Relaxed structures: Zn0.5625Cd0.4375Se/Zn0.6875Cd0.1875Mg0.125Se on Zn0.625Cd0.375Se(001)

Each layer is strained to the substrate's lattice, and an alloy is one quasirandom cell.

Bulk Zn0.6875Cd0.1875Mg0.125Se, strained in its (001) plane (3 Cd, 2 Mg, 16 Se and 11 Zn atoms), relaxed in r2SCAN+rVV10:
32
Lattice="8.235 0 0 0 8.235 0 0 0 11.3954" pbc="T T T"
Zn 4.151 4.155 0.736
Cd 8.213 4.164 0.725
Zn 4.147 8.205 0.719
Zn 8.204 8.203 0.716
Se 2.058 8.181 2.03
Se 6.173 8.213 2.118
Se 2.169 4.182 2.186
Se 6.078 4.112 2.263
Mg 2.066 2.006 3.536
Zn 2.087 6.241 3.525
Zn 6.153 6.213 3.541
Zn 6.142 1.988 3.554
Se 8.167 1.949 4.945
Se 4.127 6.255 4.925
Se 8.23 6.28 4.861
Se 4.163 1.992 5.006
Cd 8.197 4.146 6.404
Mg 4.159 4.152 6.387
Zn 4.149 8.21 6.395
Zn 8.198 8.203 6.397
Se 2.065 8.136 7.712
Se 6.161 8.216 7.827
Se 2.118 4.239 7.889
Se 6.122 4.105 8.009
Cd 2.095 2.015 9.275
Zn 6.149 1.99 9.285
Zn 2.09 6.244 9.278
Zn 6.15 6.21 9.279
Se 8.233 6.295 10.586
Se 8.132 1.952 10.702
Se 4.128 6.19 10.7
Se 4.226 2.055 10.813

A superlattice of the two layers (15 Cd, 3 Mg, 48 Se and 30 Zn atoms), relaxed in r2SCAN:
96
Lattice="8.235 0 0 0 8.235 0 0 0 34.7328" pbc="T T T"
Zn 0.013 0.014 0.611
Zn 4.1 0.017 0.655
Zn 0.015 4.103 0.671
Cd 4.099 4.114 0.677
Se 6.182 8.222 1.945
Se 2.049 0.094 2.023
Se 6.286 4.131 2.123
Se 1.946 4.004 2.199
Zn 2.032 1.98 3.603
Cd 6.182 1.993 3.644
Cd 2.038 6.23 3.619
Cd 6.189 6.247 3.668
Se 0.119 1.92 5.127
Se 3.984 1.935 5.102
Se 0.01 6.273 5.284
Se 4.1 6.276 5.256
Zn 0.033 0.029 6.678
Zn 4.075 0.034 6.675
Cd 0.05 4.046 6.669
Cd 4.064 4.056 6.667
Se 6.183 0.115 7.986
Se 2.041 0.003 8.111
Se 6.176 3.996 8.219
Se 2.055 4.117 8.356
Zn 2.032 1.987 9.581
Zn 6.206 1.981 9.578
Cd 6.215 6.243 9.584
Zn 2.031 6.252 9.587
Se 4.117 1.92 10.879
Se 0.006 2.022 10.996
Se 4.005 6.291 11.012
Se 0.124 6.193 11.131
Zn 4.082 0.035 12.419
Zn 0.044 4.066 12.414
Cd 4.065 4.06 12.396
Zn 0.044 0.036 12.461
Se 6.16 0.02 13.72
Se 6.278 4.103 13.808
Se 2.087 0.132 13.866
Se 1.952 3.99 13.964
Zn 2.074 2.03 15.433
Cd 6.159 2.031 15.418
Cd 2.073 6.21 15.379
Cd 6.159 6.211 15.358
Se 0.103 1.947 16.889
Se 4.014 2.083 16.962
Se 4.128 6.163 17.029
Se 8.221 6.291 16.962
Zn 4.102 0.018 18.329
Zn 0.008 0.018 18.386
Cd 0.005 4.104 18.394
Zn 4.099 4.116 18.4
Se 6.157 0.03 19.718
Se 2.071 8.201 19.726
Se 6.065 4.088 19.882
Se 2.16 4.177 19.896
Zn 6.146 6.229 21.131
Mg 2.083 2.013 21.237
Zn 6.141 1.993 21.211
Zn 2.087 6.25 21.202
Se 8.206 6.289 22.495
Se 8.164 1.953 22.603
Se 4.148 6.256 22.568
Se 4.179 1.999 22.681
Mg 4.166 4.161 24.041
Cd 8.187 4.159 24.049
Zn 4.152 8.207 24.046
Zn 8.192 8.203 24.045
Se 2.065 8.135 25.353
Se 2.119 4.242 25.526
Se 6.159 8.217 25.478
Se 6.117 4.107 25.663
Cd 2.105 2.017 26.916
Zn 6.144 1.989 26.937
Zn 2.096 6.243 26.921
Zn 6.146 6.214 26.927
Se -0.001 6.298 28.212
Se 8.135 1.952 28.336
Se 4.129 6.203 28.349
Se 4.228 2.048 28.474
Cd 8.201 4.169 29.741
Zn 8.204 8.2 29.734
Zn 4.155 4.164 29.77
Zn 4.151 8.202 29.794
Se 2.034 8.168 31.077
Se 2.16 4.185 31.184
Se 6.207 8.207 31.183
Se 6.082 4.148 31.292
Mg 2.053 2.029 32.528
Zn 6.197 2.03 32.564
Zn 2.047 6.209 32.556
Zn 6.192 6.21 32.638
Se 4.168 1.953 33.921
Se 4.09 6.29 33.931
Se 8.195 2.075 33.99
Se 0.033 6.164 34.001
